Relaxed point defects in Al11O15N (P1)

Each is one defect in a periodic cell, named by the atoms that it adds and removes. Nearby atoms may have rearranged, and its site needn't be the most stable one. Unless it was free, the lattice is the bulk crystal's, which may come from another functional.

One O vacancy (Al44N4O59, charge +2), loosely relaxed in r2SCAN:
107
Lattice="5.4005 -5.6626 -7.8687 5.4472 5.6216 -7.8683 11.1605 -0.0006 0.0033" pbc="T T T"
Al 16.387 -0.032 -15.714
O 11.075 -0.029 -13.949
O 16.632 -0.047 -13.927
O 19.22 -0.057 -13.764
Al 12.344 1.313 -13.81
O 13.637 -0.073 -13.743
Al 16.648 -1.499 -12.943
Al 11.04 -1.437 -12.92
O 9.568 -1.505 -11.882
O 15.163 -1.513 -11.889
Al 8.308 -0.004 -11.931
Al 13.925 -0.002 -11.917
O 12.493 1.385 -11.924
O 18.073 1.365 -11.943
O 12.48 -1.556 -11.833
O 18.079 -1.545 -11.835
O 9.555 1.37 -11.819
O 15.133 1.4 -11.804
Al 11.02 1.364 -10.873
Al 16.613 1.361 -10.886
O 13.827 -2.815 -9.988
Al 9.632 -1.418 -9.972
Al 18.032 -1.435 -9.982
N 8.242 -0.18 -10.022
N 13.836 -0.173 -10.018
O 8.269 2.831 -10.006
O 13.847 2.848 -9.979
O 8.251 -2.797 -9.92
O 11.062 -2.768 -9.882
O 16.607 -2.763 -9.886
Al 12.479 -1.433 -9.944
Al 15.196 -1.433 -9.925
O 11.053 -0.169 -9.879
O 16.638 -0.164 -9.873
O 11.068 2.896 -9.871
O 16.638 2.893 -9.865
Al 8.282 -4.41 -9.076
Al 8.298 1.302 -8.997
Al 13.884 1.3 -8.975
Al 13.858 -4.301 -8.911
O 15.398 -4.267 -8.064
O 9.732 -4.202 -8.072
O 6.757 -1.525 -8.091
O 9.803 1.358 -8.075
O 15.416 1.351 -8.075
O 9.762 -1.5 -8.022
O 12.354 -1.48 -8.049
O 15.339 -1.453 -7.966
O 12.33 4.147 -8.008
O 6.776 4.176 -8.042
O 9.738 4.175 -7.979
O 15.34 4.174 -7.977
O 12.337 -4.285 -7.908
O 6.869 -4.208 -7.914
Al 11.063 -2.898 -7.887
Al 16.549 -2.9 -7.861
Al 5.476 -0.018 -7.892
Al 11.002 -0.018 -7.88
O 6.815 1.392 -7.899
O 12.376 1.353 -7.926
Al 16.567 2.754 -7.897
Al 11 2.732 -7.842
Al 8.255 -2.188 -7.421
Al 13.813 -1.449 -6.929
Al 8.239 4.182 -6.931
Al 13.818 4.193 -6.932
O 5.659 -2.896 -6.078
O 11.202 -2.899 -6.083
O 5.896 -0.041 -6.081
O 11.208 -0.036 -6.079
O 11.211 2.72 -6.053
O 5.562 2.817 -6.082
Al 12.486 -4.287 -5.973
O 13.792 -2.902 -5.957
Al 12.518 1.353 -5.997
Al 6.771 1.548 -5.972
O 13.807 2.738 -5.961
O 8.218 -2.91 -5.895
O 13.816 -0.028 -5.903
O 8.201 2.698 -5.943
Al 5.7 -1.478 -5.071
Al 11.202 -1.474 -5.076
Al 2.886 -2.897 -4.16
Al 2.895 2.745 -4.181
Al 8.464 -2.876 -4.104
Al 2.895 -0.01 -4.082
O 7.097 1.318 -4.122
O 12.653 1.381 -4.073
Al 8.49 2.763 -4.133
O 4.193 -1.48 -4.048
O 12.641 -1.514 -3.973
O 7.137 -1.416 -3.962
O 9.705 -1.418 -4.01
O 9.665 1.353 -3.953
O 4.131 1.401 -3.949
Al 8.451 0.024 -3.772
Al 5.599 1.367 -3.005
Al 11.177 1.374 -3.029
N 2.829 -0.197 -2.192
Al 1.463 -1.435 -2.089
Al 4.191 -1.441 -2.077
Al 7.035 -1.43 -1.997
Al 9.77 -1.421 -2.013
N 8.394 -0.158 -1.99
O 5.616 -0.138 -1.978
O 11.207 -0.139 -1.992
Al 11.157 0 -0.002

One N vacancy (Al44N3O60, charge +3), loosely relaxed in r2SCAN:
107
Lattice="5.4005 -5.6626 -7.8687 5.4472 5.6216 -7.8683 11.1605 -0.0006 0.0033" pbc="T T T"
O 11.098 -0.077 -13.937
O 16.594 -0.117 -13.944
O 19.195 -0.036 -13.807
Al 17.806 1.259 -13.826
O 13.664 -0.07 -13.735
Al 11.072 -1.51 -12.924
Al 16.619 -1.537 -12.917
Al 8.316 -0.036 -11.965
O 18.082 1.374 -12.001
O 9.58 -1.505 -11.902
Al 13.905 -0.033 -11.909
O 9.537 1.362 -11.904
O 12.507 1.4 -11.934
O 12.493 -1.563 -11.791
O 15.149 -1.561 -11.839
O 18.063 -1.52 -11.842
O 15.14 1.389 -11.78
Al 10.989 1.301 -10.94
Al 16.647 1.296 -10.901
N 8.242 -0.169 -10.051
O 8.241 -2.802 -10.009
Al 6.893 -1.446 -9.967
Al 9.605 -1.442 -9.957
N 13.823 -0.152 -10.004
O 8.283 2.821 -10.031
O 13.868 2.984 -9.982
Al 12.331 4.016 -9.954
Al 15.411 4.005 -9.955
O 11.044 -2.761 -9.857
O 16.628 -2.767 -9.857
Al 12.455 -1.423 -9.918
Al 15.194 -1.43 -9.917
O 11.037 -0.173 -9.882
O 16.63 -0.186 -9.871
O 11.017 2.819 -9.908
O 16.729 2.812 -9.893
O 13.819 -2.78 -9.825
Al 8.281 -4.341 -9.027
Al 8.292 1.299 -9.016
Al 13.872 1.323 -8.975
Al 13.888 -3.616 -8.184
O 9.781 -4.305 -8.112
O 15.449 -4.296 -8.077
O 6.759 -1.487 -8.071
O 9.789 1.352 -8.087
O 15.399 1.382 -8.104
O 12.401 4.186 -8.119
O 15.317 4.182 -8.069
O 9.737 -1.483 -8.011
O 12.344 -1.482 -8.024
O 15.306 -1.489 -7.971
O 6.788 4.14 -8.05
O 9.761 4.144 -8.01
O 6.815 -4.305 -7.933
O 12.3 -4.309 -7.887
Al 5.506 -2.906 -7.879
Al 10.932 -2.918 -7.869
Al 5.441 -0.013 -7.895
Al 10.969 -0.018 -7.88
O 6.804 1.365 -7.941
O 12.372 1.372 -7.93
Al 5.479 5.599 -7.863
Al 11 5.598 -7.885
Al 5.459 2.716 -7.846
Al 10.959 2.694 -7.84
Al 8.225 -1.486 -7.014
Al 13.797 -1.279 -6.933
Al 8.257 4.169 -6.907
Al 13.827 4.195 -6.948
O 13.798 -2.927 -6.232
O 5.683 -2.897 -6.073
O 11.172 -2.916 -6.06
O 5.676 -0.029 -6.09
O 8.242 -0.026 -6.05
O 11.227 -0.039 -6.072
O 5.66 2.733 -6.069
O 11.208 2.718 -6.07
Al 6.945 -4.306 -5.996
Al 6.939 1.376 -6.029
Al 12.507 1.383 -5.973
O 8.232 -2.87 -5.939
O 13.821 0.048 -5.866
O 8.245 2.725 -5.894
O 13.8 2.763 -5.947
Al 5.663 -1.454 -5.089
Al 11.235 -1.476 -5.081
Al 8.5 -0.017 -4.341
Al 8.477 -2.913 -4.167
Al 14.054 -2.912 -4.23
O 4.171 -1.502 -4.064
Al 2.908 0.028 -4.053
O 12.615 1.385 -4.057
Al 2.898 2.748 -4.145
Al 8.441 2.718 -4.066
O 12.686 -1.55 -4.021
O 9.719 -1.423 -3.953
O 7.112 1.305 -4.05
O 7.171 -1.386 -3.902
O 4.137 1.4 -3.931
O 9.598 1.276 -3.768
Al 5.618 1.381 -3.002
Al 11.165 1.362 -2.963
N 2.826 -0.168 -2.17
Al 1.517 -1.459 -2.087
Al 4.155 -1.451 -2.085
O 5.698 -0.185 -2.029
O 11.163 -0.214 -2.021

One N vacancy (Al44N3O60, charge -3), loosely relaxed in r2SCAN:
107
Lattice="5.4005 -5.6626 -7.8687 5.4472 5.6216 -7.8683 11.1605 -0.0006 0.0033" pbc="T T T"
O 11.083 -0.066 -13.961
O 16.609 -0.078 -13.912
O 13.635 -0.055 -13.759
O 19.196 -0.024 -13.741
Al 11.075 -1.52 -12.965
Al 16.667 -1.536 -12.959
O 9.606 -1.497 -11.902
O 15.174 -1.51 -11.895
Al 8.3 -0.034 -11.948
Al 13.878 -0.023 -11.921
O 12.458 1.34 -11.948
O 18.042 1.362 -11.932
O 12.488 -1.51 -11.833
O 18.085 -1.532 -11.833
O 9.519 1.356 -11.845
O 15.092 1.364 -11.809
Al 10.992 1.346 -10.887
Al 16.57 1.361 -10.888
O 8.254 -2.8 -10
O 13.854 -2.762 -10.01
Al 6.904 -1.454 -9.96
N 8.261 -0.189 -10.032
N 13.827 -0.171 -10.01
O 8.225 2.81 -10.011
O 13.852 2.817 -9.991
O 16.654 -2.751 -9.888
Al 9.629 -1.456 -9.936
Al 12.48 -1.456 -9.917
Al 15.183 -1.449 -9.942
O 11.042 -0.173 -9.862
O 16.636 -0.177 -9.882
O 16.652 2.874 -9.879
Al 9.638 4.131 -9.922
O 11.038 -2.715 -9.824
O 10.877 2.738 -9.828
Al 13.684 -4.526 -8.982
Al 8.288 -4.35 -9.036
Al 8.317 1.29 -9.007
Al 13.871 1.326 -8.997
O 15.374 -4.267 -8.178
O 9.743 -4.276 -8.066
O 6.771 -1.495 -8.057
O 15.411 1.341 -8.104
O 6.819 4.154 -8.066
O 9.727 -1.476 -7.962
O 12.343 -1.455 -8.015
O 15.323 -1.473 -7.988
O 9.777 1.308 -8.02
O 9.691 4.142 -7.964
O 12.198 4.08 -8.037
O 15.487 4.114 -7.959
O 6.788 -4.292 -7.947
Al 16.556 -2.927 -7.896
Al 16.588 -0.041 -7.881
O 6.825 1.335 -7.942
O 12.387 1.328 -7.925
Al 5.461 2.712 -7.889
Al 10.979 2.708 -7.909
Al 10.982 5.6 -7.858
O 12.245 -4.195 -7.775
Al 10.958 -2.911 -7.831
Al 11.011 -0.029 -7.848
Al 13.812 4.413 -7.188
Al 8.222 -1.476 -6.916
Al 13.811 -1.446 -6.926
Al 8.237 4.194 -6.931
O 5.614 -2.916 -6.102
O 5.678 -0.07 -6.097
O 11.287 -0.031 -6.055
O 5.696 2.719 -6.105
O 11.216 2.688 -6.072
Al 6.913 -4.291 -5.997
Al 12.452 -4.282 -5.967
O 11.165 -2.891 -6.033
Al 6.983 1.347 -6.019
Al 12.574 1.403 -6.022
O 8.274 2.758 -5.953
O 13.823 2.851 -6.02
O 8.177 -2.906 -5.915
O 13.771 -2.876 -5.926
O 8.253 -0.056 -5.899
O 13.865 -0.01 -5.891
Al 5.644 -1.495 -5.06
Al 11.236 -1.469 -5.064
O 7.1 1.444 -4.218
Al 2.993 2.744 -4.218
Al 2.852 -2.898 -4.139
Al 8.398 -2.872 -4.07
O 9.77 -1.546 -4.08
O 12.71 1.406 -4.093
Al 8.478 2.73 -4.124
O 4.147 -1.51 -4.037
O 12.651 -1.517 -3.963
Al 2.995 0.034 -4.043
Al 8.484 -0.023 -4.033
O 7.025 -1.53 -3.938
O 4.248 1.402 -3.872
O 9.72 1.377 -3.907
Al 11.218 1.379 -3.024
Al 5.9 1.299 -2.849
N 2.817 -0.18 -2.166
Al 1.46 -1.429 -2.09
Al 9.719 -1.388 -2.071
O 11.22 -0.149 -2.033
Al 7.348 -0.863 -1.938
O 5.508 -0.261 -1.95
Al 11.141 -0.003 -0.028

One N vacancy (Al44N3O60, charge +1), loosely relaxed in r2SCAN:
107
Lattice="5.4005 -5.6626 -7.8687 5.4472 5.6216 -7.8683 11.1605 -0.0006 0.0033" pbc="T T T"
Al 10.855 -0.045 -15.729
Al 16.417 -0.034 -15.723
O 11.08 -0.06 -13.935
O 16.669 -0.062 -13.935
O 13.652 -0.056 -13.754
O 19.244 -0.06 -13.756
Al 11.056 -1.498 -12.933
Al 16.647 -1.503 -12.935
O 9.578 -1.509 -11.881
O 15.161 -1.527 -11.882
Al 8.318 -0.017 -11.923
Al 13.9 -0.023 -11.92
O 12.498 1.388 -11.935
O 18.077 1.361 -11.941
O 12.486 -1.538 -11.825
O 18.071 -1.534 -11.825
O 9.55 1.373 -11.806
O 15.124 1.385 -11.792
Al 16.616 1.345 -10.882
Al 11.023 1.353 -10.878
O 8.24 -2.803 -9.998
O 13.808 -2.83 -10.004
N 8.243 -0.18 -10.015
N 13.825 -0.177 -10.015
O 8.273 2.843 -9.994
O 13.854 2.904 -9.982
O 11.042 -2.76 -9.874
O 16.615 -2.767 -9.869
Al 6.884 -1.443 -9.943
Al 9.611 -1.439 -9.934
Al 12.463 -1.443 -9.932
Al 15.186 -1.448 -9.927
O 11.049 -0.171 -9.874
O 16.624 -0.178 -9.874
O 11.078 2.894 -9.873
O 16.654 2.881 -9.87
Al 13.85 -4.402 -9.044
Al 8.277 -4.329 -8.994
Al 8.303 1.306 -9.001
Al 13.878 1.309 -8.99
O 9.794 -4.274 -8.091
O 15.36 -4.308 -8.123
O 6.748 -1.493 -8.053
O 9.821 1.372 -8.102
O 15.395 1.37 -8.097
O 12.395 4.183 -8.056
O 9.737 -1.48 -7.995
O 12.336 -1.486 -8.042
O 15.315 -1.481 -7.988
O 6.78 4.157 -8.044
O 9.768 4.171 -7.985
O 15.33 4.179 -8.005
O 6.779 -4.289 -7.927
O 12.37 -4.308 -7.942
Al 10.997 -2.909 -7.874
Al 16.559 -2.919 -7.868
Al 10.995 -0.024 -7.875
Al 16.577 -0.025 -7.877
O 6.806 1.362 -7.939
O 12.387 1.362 -7.93
Al 5.438 2.726 -7.87
Al 11.014 2.73 -7.866
Al 8.22 -1.471 -6.974
Al 13.804 -1.467 -6.938
Al 8.251 4.185 -6.925
Al 13.837 4.185 -6.914
O 5.638 -2.903 -6.072
O 11.22 -2.911 -6.076
O 5.665 -0.036 -6.079
O 11.225 -0.036 -6.071
O 5.661 2.738 -6.077
O 11.242 2.734 -6.077
Al 6.921 -4.287 -5.991
Al 12.521 -4.293 -5.993
O 8.235 -0.03 -5.968
Al 12.534 1.348 -5.996
Al 6.94 1.361 -6.021
O 8.211 -2.88 -5.93
O 13.801 -2.902 -5.937
O 13.805 -0.049 -5.897
O 8.242 2.734 -5.93
O 13.822 2.737 -5.939
Al 5.644 -1.468 -5.073
Al 11.235 -1.478 -5.075
Al 8.468 -0.023 -4.193
Al 2.88 -2.899 -4.139
Al 8.459 -2.901 -4.139
Al 2.893 -0.001 -4.063
O 7.088 1.337 -4.062
O 12.638 1.375 -4.077
Al 2.89 2.744 -4.136
Al 8.46 2.744 -4.121
O 4.174 -1.483 -4.011
O 12.649 -1.511 -3.954
O 9.72 -1.443 -3.986
O 4.119 1.391 -3.951
O 7.119 -1.429 -3.929
O 9.649 1.329 -3.858
Al 5.591 1.386 -3.023
Al 11.188 1.373 -3.007
Al 1.478 -1.424 -2.071
Al 4.188 -1.416 -2.063
Al 7.034 -1.423 -2.053
Al 9.803 -1.446 -2.059
N 2.827 -0.149 -2.148
O 11.177 -0.161 -2.009
O 5.669 -0.136 -2.008

One N vacancy (Al44N3O60, charge -1), loosely relaxed in r2SCAN:
107
Lattice="5.4005 -5.6626 -7.8687 5.4472 5.6216 -7.8683 11.1605 -0.0006 0.0033" pbc="T T T"
Al 16.417 -0.035 -15.719
O 11.028 -0.061 -13.981
O 16.655 -0.079 -13.916
O 13.61 -0.045 -13.795
O 19.242 -0.066 -13.73
Al 11.053 -1.501 -12.958
Al 16.666 -1.513 -12.928
Al 13.879 -0.023 -11.958
O 12.462 1.374 -11.978
O 9.598 -1.494 -11.872
O 12.476 -1.505 -11.852
O 15.165 -1.505 -11.922
Al 8.32 -0.031 -11.909
O 15.118 1.366 -11.851
O 18.073 1.354 -11.931
O 18.089 -1.534 -11.814
O 9.547 1.369 -11.796
Al 11.031 1.367 -10.87
Al 16.587 1.352 -10.905
O 13.862 -2.686 -10.053
O 8.245 -2.799 -9.977
Al 15.183 -1.405 -9.963
N 8.253 -0.181 -10
N 13.822 -0.136 -10.049
O 8.266 2.823 -9.981
O 13.825 2.8 -10.033
O 16.622 -2.748 -9.888
Al 6.893 -1.449 -9.942
Al 9.629 -1.424 -9.907
Al 12.471 -1.41 -9.934
O 16.626 -0.168 -9.89
O 16.625 2.873 -9.885
Al 9.634 4.159 -9.896
O 11.026 -2.659 -9.814
O 11.058 -0.133 -9.847
O 11.082 2.853 -9.837
Al 13.572 -4.342 -9.225
Al 8.277 -4.342 -9.003
Al 8.318 1.299 -8.981
Al 13.874 1.31 -8.998
O 15.242 -4.316 -8.254
O 9.777 -4.269 -8.08
O 6.741 -1.491 -8.064
O 9.827 1.366 -8.064
O 15.395 1.359 -8.099
O 6.764 4.147 -8.061
O 6.72 -4.291 -7.964
O 9.743 -1.458 -7.956
O 12.362 -1.451 -8.015
O 15.301 -1.462 -8.002
O 12.426 4.175 -8.037
O 15.32 4.153 -7.998
Al 11 -2.907 -7.853
Al 16.478 -2.943 -7.919
Al 16.58 -0.034 -7.888
O 6.806 1.353 -7.949
O 12.417 1.357 -7.895
Al 11.044 2.728 -7.867
Al 16.589 2.731 -7.888
O 9.768 4.143 -7.944
O 12.326 -4.281 -7.798
Al 11.015 -0.016 -7.842
Al 8.21 -1.474 -6.968
Al 8.236 4.191 -6.95
Al 13.818 -1.457 -6.913
Al 13.852 4.184 -6.896
O 5.579 -2.908 -6.115
O 11.209 -2.897 -6.053
O 5.662 -0.052 -6.103
O 5.66 2.743 -6.107
O 11.291 2.725 -6.066
Al 6.869 -4.29 -6.023
Al 12.507 -4.293 -5.971
O 8.157 -2.898 -5.954
O 8.249 -0.05 -5.96
O 11.274 -0.021 -6.042
Al 6.955 1.358 -6.042
Al 12.582 1.351 -5.963
O 8.262 2.753 -5.964
O 13.804 -2.895 -5.917
O 13.86 -0.042 -5.852
O 13.877 2.734 -5.896
Al 5.63 -1.476 -5.087
Al 11.247 -1.475 -5.066
Al 8.439 -2.913 -4.153
O 7.116 1.369 -4.228
Al 2.874 -2.899 -4.126
O 9.732 -1.505 -4.073
Al 8.457 -0.031 -4.131
Al 2.991 2.712 -4.087
Al 8.458 2.742 -4.142
O 4.175 -1.509 -4.002
O 7.08 -1.451 -3.956
Al 2.996 0.022 -4.01
O 12.691 1.378 -4.041
O 12.654 -1.53 -3.943
O 9.665 1.335 -3.855
O 4.262 1.385 -3.807
Al 11.192 1.37 -2.994
Al 5.9 1.336 -2.82
Al 1.454 -1.431 -2.076
Al 9.729 -1.435 -2.111
Al 7.127 -1.318 -2.056
N 2.815 -0.183 -2.122
O 11.184 -0.176 -2.03
O 5.561 -0.278 -1.937
Al 11.076 0.005 -0.045

One N vacancy (Al44N3O60, charge -2, atomic moments summing to 0.4 μB), loosely relaxed in r2SCAN:
107
Lattice="5.4005 -5.6626 -7.8687 5.4472 5.6216 -7.8683 11.1605 -0.0006 0.0033" pbc="T T T"
Al 16.39 -0.049 -15.718
O 11.057 -0.062 -13.967
O 16.63 -0.079 -13.911
O 13.623 -0.05 -13.772
O 19.217 -0.05 -13.742
Al 11.066 -1.511 -12.961
Al 16.66 -1.529 -12.944
O 12.458 1.358 -11.955
O 9.601 -1.5 -11.888
O 15.167 -1.511 -11.904
Al 8.308 -0.035 -11.929
Al 13.878 -0.02 -11.936
O 18.055 1.353 -11.935
O 12.482 -1.51 -11.84
O 18.085 -1.536 -11.825
O 9.528 1.356 -11.825
O 15.101 1.367 -11.824
Al 11.004 1.357 -10.874
Al 16.578 1.356 -10.896
O 8.25 -2.805 -9.994
O 13.849 -2.749 -10.025
Al 6.897 -1.452 -9.95
Al 15.18 -1.437 -9.95
N 8.257 -0.188 -10.016
N 13.825 -0.161 -10.027
O 8.238 2.812 -9.997
O 13.844 2.822 -10.011
O 16.638 -2.751 -9.888
Al 9.629 -1.445 -9.922
Al 12.475 -1.438 -9.925
O 11.049 -0.162 -9.856
O 16.629 -0.176 -9.887
O 16.639 2.876 -9.882
Al 9.641 4.134 -9.912
O 11.037 -2.702 -9.821
O 10.947 2.781 -9.828
Al 13.65 -4.446 -9.111
Al 8.281 -4.351 -9.019
Al 8.319 1.292 -8.992
Al 13.872 1.325 -9.008
O 15.317 -4.284 -8.202
O 9.754 -4.271 -8.066
O 6.756 -1.497 -8.06
O 15.401 1.35 -8.104
O 6.789 4.152 -8.061
O 9.735 -1.474 -7.962
O 12.351 -1.459 -8.016
O 15.312 -1.471 -7.995
O 9.801 1.334 -8.036
O 9.732 4.146 -7.95
O 12.318 4.136 -8.042
O 15.4 4.13 -7.966
O 6.759 -4.292 -7.949
Al 16.523 -2.934 -7.9
Al 16.581 -0.038 -7.884
O 6.811 1.344 -7.949
O 12.404 1.341 -7.915
Al 11.023 2.724 -7.909
Al 16.601 2.724 -7.888
O 12.281 -4.24 -7.793
Al 10.98 -2.913 -7.842
Al 11.01 -0.022 -7.847
Al 13.831 4.262 -7.01
Al 8.217 -1.48 -6.943
Al 13.814 -1.454 -6.921
Al 8.239 4.195 -6.942
O 5.6 -2.91 -6.101
O 5.671 -0.061 -6.1
O 11.28 -0.029 -6.051
O 5.676 2.732 -6.107
O 11.259 2.709 -6.081
Al 6.894 -4.289 -6.002
Al 12.477 -4.289 -5.973
O 11.187 -2.897 -6.043
Al 6.967 1.357 -6.037
Al 12.575 1.371 -5.997
O 8.268 2.759 -5.962
O 13.851 2.789 -5.956
O 8.164 -2.896 -5.921
O 13.784 -2.889 -5.923
O 8.252 -0.048 -5.942
O 13.861 -0.028 -5.873
Al 5.642 -1.483 -5.066
Al 11.242 -1.475 -5.066
O 7.106 1.42 -4.231
Al 2.862 -2.902 -4.133
Al 8.407 -2.885 -4.091
O 9.755 -1.52 -4.08
Al 8.484 -0.021 -4.11
O 12.701 1.391 -4.071
Al 2.988 2.724 -4.146
Al 8.466 2.738 -4.138
O 4.159 -1.512 -4.022
O 12.652 -1.524 -3.954
Al 2.992 0.02 -4.028
O 7.054 -1.473 -3.935
O 9.699 1.364 -3.89
O 4.252 1.389 -3.847
Al 11.208 1.374 -3.011
Al 5.886 1.313 -2.852
Al 1.459 -1.431 -2.081
Al 9.731 -1.409 -2.092
N 2.818 -0.185 -2.145
Al 7.298 -0.938 -2.005
O 11.206 -0.159 -2.029
O 5.522 -0.263 -1.94
Al 11.109 0.001 -0.031

One Al vacancy (Al43N4O60, charge -3), loosely relaxed in r2SCAN:
107
Lattice="5.4005 -5.6626 -7.8687 5.4472 5.6216 -7.8683 11.1605 -0.0006 0.0033" pbc="T T T"
O 11.087 -0.065 -13.953
O 16.651 -0.042 -13.951
O 13.648 -0.073 -13.765
O 19.233 -0.064 -13.75
Al 11.071 -1.507 -12.954
Al 16.642 -1.507 -12.987
O 9.585 -1.514 -11.889
O 15.167 -1.505 -11.896
Al 8.31 -0.026 -11.929
Al 13.904 -0.007 -11.933
O 12.474 1.338 -11.949
O 15.128 1.356 -11.854
O 18.058 1.351 -11.94
O 12.486 -1.53 -11.828
O 18.062 -1.535 -11.826
O 9.534 1.351 -11.836
Al 11.01 1.375 -10.879
Al 16.574 1.373 -10.883
O 8.245 -2.81 -9.993
O 13.83 -2.779 -9.994
N 8.249 -0.182 -10.016
N 13.831 -0.177 -10.019
O 13.985 2.742 -10.025
O 8.236 2.82 -10.017
O 16.612 -2.765 -9.862
O 11.041 -2.748 -9.866
Al 6.888 -1.447 -9.94
Al 9.616 -1.443 -9.927
Al 12.47 -1.435 -9.938
Al 15.186 -1.44 -9.939
O 11.044 -0.178 -9.873
O 16.628 -0.176 -9.87
O 10.92 2.778 -9.846
O 16.67 2.869 -9.845
Al 8.312 -4.364 -8.993
Al 13.871 -4.325 -8.98
Al 8.326 1.318 -8.996
Al 13.887 1.326 -9.009
O 9.799 -4.272 -8.056
O 15.402 1.348 -8.071
O 15.387 -4.255 -8.042
O 6.763 -1.491 -8.044
O 9.736 -1.479 -7.979
O 12.343 -1.482 -8.04
O 15.315 -1.474 -7.977
O 9.81 1.35 -8.048
Al 11.091 2.771 -7.961
O 6.799 4.149 -8.034
O 9.764 4.168 -7.989
O 15.347 4.159 -7.956
O 6.803 -4.288 -7.929
O 12.386 -4.247 -7.903
Al 5.423 -2.912 -7.861
Al 10.988 -2.925 -7.853
Al 10.993 -0.009 -7.858
Al 16.583 -0.023 -7.866
O 6.815 1.347 -7.933
O 12.404 1.327 -7.923
Al 16.598 2.73 -7.885
O 12.347 4.153 -7.91
Al 8.285 4.19 -6.956
Al 8.229 -1.466 -6.893
Al 13.798 -1.456 -6.916
Al 13.803 4.181 -6.947
O 5.648 -2.907 -6.079
O 11.226 -2.895 -6.066
O 11.249 -0.061 -6.067
O 5.655 -0.042 -6.083
O 5.658 2.727 -6.09
O 11.224 2.705 -6.089
Al 6.946 -4.287 -5.993
Al 12.486 -4.299 -5.988
Al 6.964 1.347 -6.001
Al 12.506 1.356 -5.988
O 8.239 -2.929 -5.937
O 13.793 -2.899 -5.922
O 8.242 -0.014 -5.915
O 13.808 -0.037 -5.881
O 13.816 2.737 -5.923
O 8.224 2.761 -5.95
Al 5.672 -1.478 -5.053
Al 11.193 -1.483 -5.043
Al 2.87 -2.898 -4.114
O 7.121 -1.485 -4.101
O 7.047 1.408 -4.099
O 12.628 1.371 -4.06
Al 2.885 2.735 -4.132
Al 8.48 2.727 -4.15
Al 8.383 -2.855 -4.042
O 4.16 -1.49 -4.038
O 9.743 -1.492 -4.008
O 12.641 -1.511 -3.957
Al 8.368 -0.054 -3.978
Al 2.891 -0.009 -4.041
O 9.704 1.409 -4.02
O 4.115 1.399 -3.947
Al 11.113 1.334 -3.005
Al 5.609 1.353 -3.003
N 8.51 -0.031 -2.153
Al 1.47 -1.432 -2.063
Al 4.313 -1.399 -2.083
N 2.836 -0.183 -2.149
Al 9.614 -1.422 -2.021
O 11.239 -0.159 -1.969
O 5.541 -0.046 -1.975
Al 5.687 -0.048 -0.105
Al 11.155 -0.006 -0.019

One Al vacancy (Al43N4O60, charge -2, atomic moments summing to 0.7 μB), loosely relaxed in r2SCAN:
107
Lattice="5.4005 -5.6626 -7.8687 5.4472 5.6216 -7.8683 11.1605 -0.0006 0.0033" pbc="T T T"
O 11.08 -0.064 -13.951
O 16.648 -0.042 -13.945
O 13.644 -0.08 -13.763
O 19.234 -0.059 -13.753
Al 16.644 -1.506 -12.981
Al 11.07 -1.502 -12.947
O 9.584 -1.511 -11.887
O 15.167 -1.531 -11.889
Al 8.316 -0.019 -11.93
Al 13.903 -0.015 -11.933
O 12.475 1.34 -11.948
O 18.059 1.355 -11.939
O 12.486 -1.54 -11.822
O 18.064 -1.534 -11.827
O 9.537 1.357 -11.838
O 15.126 1.356 -11.848
Al 11.008 1.379 -10.877
Al 16.58 1.361 -10.888
O 8.245 -2.806 -9.994
O 13.818 -2.79 -9.983
N 8.25 -0.179 -10.018
N 13.831 -0.179 -10.02
O 8.239 2.827 -10.018
O 13.974 2.76 -10.024
O 16.617 -2.767 -9.864
O 11.041 -2.747 -9.864
Al 6.891 -1.441 -9.941
Al 9.618 -1.437 -9.926
Al 12.461 -1.425 -9.932
Al 15.188 -1.437 -9.936
O 11.043 -0.172 -9.871
O 16.628 -0.177 -9.871
O 16.671 2.869 -9.853
Al 15.137 4.127 -9.907
O 10.928 2.789 -9.85
Al 8.311 -4.357 -8.991
Al 8.33 1.321 -9
Al 13.887 1.328 -9.011
Al 13.846 -4.273 -8.934
O 9.797 -4.27 -8.054
O 15.383 -4.271 -8.077
O 15.403 1.351 -8.077
O 6.761 -1.493 -8.047
O 9.733 -1.475 -7.978
O 12.34 -1.482 -8.037
O 15.314 -1.481 -7.981
O 9.813 1.361 -8.05
Al 11.099 2.777 -7.968
O 6.797 4.15 -8.039
O 9.77 4.174 -7.99
O 15.343 4.162 -7.974
O 6.793 -4.293 -7.935
O 12.378 -4.255 -7.903
Al 5.425 -2.912 -7.863
Al 10.988 -0.003 -7.856
Al 16.583 -0.023 -7.868
O 12.406 1.335 -7.925
O 6.817 1.352 -7.934
Al 16.601 2.725 -7.876
O 12.372 4.183 -7.936
Al 16.611 5.607 -7.879
Al 10.978 -2.916 -7.85
Al 8.225 -1.472 -6.909
Al 13.797 -1.452 -6.917
Al 8.288 4.178 -6.949
Al 13.808 4.18 -6.935
O 5.643 -2.911 -6.081
O 11.22 -2.894 -6.063
O 5.66 -0.043 -6.084
O 11.243 -0.048 -6.062
O 5.664 2.732 -6.085
O 11.23 2.711 -6.091
Al 6.941 -4.292 -5.992
Al 12.481 -4.297 -5.976
Al 6.958 1.351 -6.008
Al 12.517 1.359 -5.997
O 8.232 -2.926 -5.936
O 13.792 -2.899 -5.928
O 8.246 -0.015 -5.931
O 13.809 -0.034 -5.886
O 8.239 2.745 -5.936
O 13.823 2.737 -5.926
Al 5.668 -1.48 -5.057
Al 11.197 -1.477 -5.048
Al 2.874 -2.897 -4.118
O 7.121 -1.481 -4.085
Al 8.35 -0.085 -4.06
O 7.053 1.386 -4.09
O 12.632 1.377 -4.067
Al 2.889 2.741 -4.135
Al 8.465 2.722 -4.134
Al 8.38 -2.87 -4.05
O 4.162 -1.484 -4.038
O 9.736 -1.479 -3.998
O 12.639 -1.505 -3.956
Al 2.897 -0.006 -4.05
O 4.113 1.402 -3.955
O 9.657 1.343 -3.89
Al 5.593 1.365 -3.009
Al 11.165 1.351 -3.007
N 2.835 -0.171 -2.152
N 8.491 -0.057 -2.151
Al 1.481 -1.432 -2.066
Al 4.319 -1.394 -2.087
O 11.19 -0.163 -1.985
O 5.577 -0.039 -1.976
Al 5.663 -0.043 -0.086
